Relaxed structures from a DFT study of gaseous CF3CF=CH2; name: 2,3,3,3-tetrafluoropropene

They can include metastable forms and fragments. An ion may have rearranged or come apart. Learned potentials proposed many of the starting structures.

The neutral form of the molecule with SMILES C=C(F)C(F)(F)F (3 C, 4 F and 2 H atoms, singlet), relaxed in ωB97X-D3(BJ):
9
pbc="F F F"
C -1.425 -0.116 -0.14
C -0.171 -0.512 -0.092
F 0.196 -1.789 -0.255
C 1.032 0.372 0.146
F 1.875 0.321 -0.895
F 1.71 -0.021 1.235
F 0.667 1.647 0.323
H -1.666 0.928 -0.003
H -2.218 -0.83 -0.318

The cation of the molecule with SMILES C=C(F)C(F)(F)F (3 C, 4 F and 2 H atoms, charge +1, doublet), relaxed in ωB97X-D3(BJ):
9
pbc="F F F"
C 1.374 0.168 0.514
C 0.348 -0.105 -0.41
F 0.657 -0.406 -1.604
C -1.175 -0.063 -0.114
F -1.683 0.945 -0.801
F -1.349 0.123 1.184
F -1.702 -1.208 -0.497
H 1.118 0.432 1.536
H 2.412 0.114 0.191

The anion of the molecule with SMILES C=C(F)C(F)(F)F (3 C, 4 F and 2 H atoms, charge -1, doublet), relaxed in ωB97X-D3(BJ):
9
pbc="F F F"
C -1.454 -0.16 0.049
C -0.144 -0.436 -0.4
F 0.234 -1.803 -0.425
C 1 0.351 0.066
F 2.141 0.158 -0.67
F 1.442 0.112 1.368
F 0.745 1.685 0.038
H -1.695 0.867 0.298
H -2.269 -0.775 -0.324

The neutral form of the molecule with SMILES C=C(F)[C](F)F (3 C, 3 F and 2 H atoms, doublet), relaxed in ωB97X-D3(BJ):
8
pbc="F F F"
C 0.265 0.059 1.254
C 0.437 0.009 -0.101
F 1.681 0.031 -0.619
C -0.569 -0.062 -1.046
F -1.845 -0.092 -0.722
F -0.369 -0.105 -2.343
H -0.729 0.044 1.676
H 1.129 0.116 1.901

The cation of the molecule with SMILES C=C(F)[C](F)F (3 C, 3 F and 2 H atoms, charge +1, singlet), relaxed in ωB97X-D3(BJ):
8
pbc="F F F"
C 0.381 0.14 1.179
C 0.477 -0.018 -0.153
F 1.613 -0.098 -0.814
C -0.689 -0.113 -0.963
F -1.856 -0.054 -0.491
F -0.62 -0.264 -2.206
H -0.587 0.198 1.664
H 1.28 0.21 1.784

The anion of the molecule with SMILES C=C(F)[C](F)F (3 C, 3 F and 2 H atoms, charge -1, singlet), relaxed in ωB97X-D3(BJ):
8
pbc="F F F"
C 0.241 -0.009 1.217
C 0.417 0.12 -0.105
F 1.706 0.171 -0.564
C -0.549 0.374 -1.174
F -1.822 -0.008 -0.668
F -0.315 -0.577 -2.21
H -0.764 -0.085 1.608
H 1.086 0.013 1.896

The neutral form of the molecule with SMILES [CH]=C(F)C(F)(F)F (3 C, 4 F and 1 H atoms, doublet), relaxed in ωB97X-D3(BJ):
8
pbc="F F F"
C 1.42 -0.004 0.868
C 0.572 0.476 0.008
F 0.772 1.606 -0.685
C -0.76 -0.16 -0.346
F -0.813 -0.459 -1.651
F -0.946 -1.289 0.349
F -1.775 0.671 -0.078
H 1.531 -0.841 1.535

The cation of the molecule with SMILES [CH]=C(F)C(F)(F)F (3 C, 4 F and 1 H atoms, charge +1, singlet), relaxed in ωB97X-D3(BJ):
8
pbc="F F F"
C 0.445 -0.864 0.789
C 0.409 0.28 0.036
F 1.442 1.102 0.056
C -0.678 0.643 -0.772
F -1.727 -0.052 -0.873
F -0.531 -1.696 0.804
F -0.663 1.704 -1.45
H 1.304 -1.117 1.41

The anion of the molecule with SMILES [CH]=C(F)C(F)(F)F (3 C, 4 F and 1 H atoms, charge -1, singlet), relaxed in ωB97X-D3(BJ):
8
pbc="F F F"
C 1.666 -0.105 0.712
C 0.681 0.374 -0.012
F 0.803 1.537 -0.813
C -0.728 -0.08 -0.219
F -1.027 -0.372 -1.522
F -1.033 -1.196 0.48
F -1.666 0.847 0.145
H 1.304 -1.006 1.229

The neutral form of the molecule with SMILES C=[C]C(F)(F)F (3 C, 3 F and 2 H atoms, doublet), relaxed in ωB97X-D3(BJ):
8
pbc="F F F"
C -1.462 -0.097 -0.241
C -0.303 -0.559 0.129
C 1.08 -0.027 0.211
F 1.135 1.259 -0.195
F 1.922 -0.728 -0.563
F 1.55 -0.071 1.467
H -2.36 -0.706 -0.209
H -1.562 0.929 -0.597

The cation of the molecule with SMILES C=[C]C(F)(F)F (3 C, 3 F and 2 H atoms, charge +1, singlet), relaxed in ωB97X-D3(BJ):
8
pbc="F F F"
C -1.456 -0.54 -0.064
C -0.26 -0.157 0.015
C 1.163 0.394 0.066
F 0.975 1.614 -0.429
F 1.956 -0.319 -0.692
F 1.596 0.436 1.3
H -1.734 -1.558 0.245
H -2.24 0.131 -0.442

The anion of the molecule with SMILES C=[C]C(F)(F)F (3 C, 3 F and 2 H atoms, charge -1, singlet), relaxed in ωB97X-D3(BJ):
8
pbc="F F F"
C -1.339 0.218 -0.326
C -0.51 -0.714 0.164
C 0.899 -0.292 0.273
F 1.272 1.006 -0.097
F 1.739 -1.07 -0.484
F 1.381 -0.386 1.555
H -2.405 0.01 -0.452
H -1.037 1.229 -0.633
